Relaxed structures: In0.375Ga0.625As0.8125Sb0.1875/Al0.5Ga0.5As0.25Sb0.75 on InP(001)

Each layer is strained to the substrate's lattice, and an alloy is one quasirandom cell.

A superlattice of the two layers (Al10As25Ga29In9Sb23), relaxed in r2SCAN:
96
Lattice="8.3226 0 0 0 8.3226 0 0 0 36.1497" pbc="T T T"
Ga 4.165 0.136 0.724
Ga 4.178 4.044 0.672
Ga 8.297 4.073 0.688
In 8.319 0.081 0.788
As 2.078 4.026 2.013
As 6.237 4.039 2.079
As 2.201 0.149 2.205
As 6.122 0.149 2.215
In 2.068 6.184 3.498
Ga 2.119 2.162 3.624
In 6.26 6.219 3.555
Ga 6.2 2.137 3.662
As 0.016 2.119 4.939
As 4.14 2.229 5.106
As 0.025 6.227 5.097
Sb 4.14 6.137 5.281
In 0.081 0.062 6.554
In 0.003 4.114 6.646
In 4.057 0.153 6.704
Ga 4.154 4.046 6.787
As 2.143 4.108 8.202
As 6.175 4.096 8.201
As 2.022 0.03 8.319
Sb 6.278 0.017 8.307
Ga 2.028 6.19 9.585
Ga 2.085 2.111 9.663
Ga 6.223 2.189 9.743
Ga 6.295 6.087 9.653
As 0.014 2.207 10.993
As 0.017 6.093 11.037
As 4.137 2.105 11.107
Sb 4.144 6.223 11.162
In 8.319 0.031 12.431
Ga 0.028 4.096 12.515
Ga 4.158 0.128 12.585
Ga 4.131 4.039 12.62
As 6.273 4.035 13.902
As 2.127 0.121 13.975
As 6.189 0.12 13.968
As 2.046 4.04 13.964
Ga 6.252 2.096 15.435
In 2.015 6.241 15.394
In 6.306 6.221 15.357
Ga 2.065 2.081 15.464
As 4.169 2.084 16.846
As 8.31 2.073 16.853
As 8.307 6.244 17.036
Sb 4.176 6.232 17.064
Al 8.302 0.051 18.31
Ga 8.317 4.1 18.307
Ga 4.183 0.15 18.397
Ga 4.16 4.001 18.388
Sb 2.069 0.081 19.917
Sb 2.063 4.091 19.916
Sb 6.252 4.091 19.928
Sb 6.255 0.071 19.991
Ga 2.08 6.246 21.381
Ga 6.245 6.211 21.443
Al 2.154 2.086 21.608
Ga 6.19 2.116 21.634
As 4.153 2.122 23.046
Sb 0.028 6.21 23.017
Sb 4.138 6.226 22.978
Sb 0.015 2.104 23.14
Al 4.162 0.101 24.446
Ga 4.099 4.105 24.543
Al 0.001 8.287 24.627
Al 0.13 4.188 24.724
Sb 2.145 0.004 26.124
Sb 6.18 0.006 26.131
As 2.171 4.152 26.117
Sb 6.201 4.16 26.121
Al 2.193 2.185 27.615
Al 2.205 6.134 27.598
Al 6.128 2.089 27.727
Ga 6.124 6.236 27.695
Sb 0.028 2.118 29.141
As 4.129 2.096 29.141
Sb 0.016 6.213 29.132
As 4.135 6.229 29.118
Ga 4.158 4.181 30.511
Ga 4.124 8.305 30.509
Al 0.025 0.011 30.693
Ga 8.319 4.16 30.754
Sb 2.143 0.001 32.225
Sb 6.172 0.005 32.163
Sb 2.163 4.165 32.198
Sb 6.155 4.164 32.195
Al 2.25 2.094 33.808
Ga 6.074 2.078 33.765
Ga 2.126 6.231 33.785
Ga 6.192 6.251 33.754
Sb 8.303 2.134 35.13
As 4.174 2.075 35.335
Sb 8.31 6.181 35.291
Sb 4.17 6.264 35.404
